Relaxed crystal structures

Mn7O12 (P-1), relaxed in r2SCAN+U:
{"group": "P-1", "cell": {"a": 5.804, "b": 8.576, "c": 4.92, "alpha": 89.69, "beta": 110.45, "gamma": 66.44}, "sites": [["Mn", "2i", -0.007, 0.1623, 0.4951], ["Mn", "2i", 0.0051, 0.3289, 0.0002], ["Mn", "1g", 0, 0.5, 0.5], ["Mn", "2i", 0.4243, 0.8735, 0.1726], ["O", "2i", 0.2294, 0.1227, 0.9086], ["O", "2i", 0.1977, 0.7661, 0.9078], ["O", "2i", 0.2084, 0.2768, 0.4275], ["O", "2i", 0.1928, 0.6159, 0.4101], ["O", "2i", 0.2155, 0.942, 0.4536], ["O", "2i", 0.1933, 0.4491, 0.91]]}

Co3Mn4O8 (R-3m), relaxed in r2SCAN+U:
{"group": "R-3m", "cell": {"a": 6.141, "c": 14.77}, "sites": [["Mn", "3a", 0, 0, 0], ["Mn", "9e", 0.5, 0, 0], ["Co", "9d", 0.5, 0, 0.5], ["O", "6c", 0, 0, 0.246], ["O", "18h", 0.1467, 0.8533, 0.0756]]}
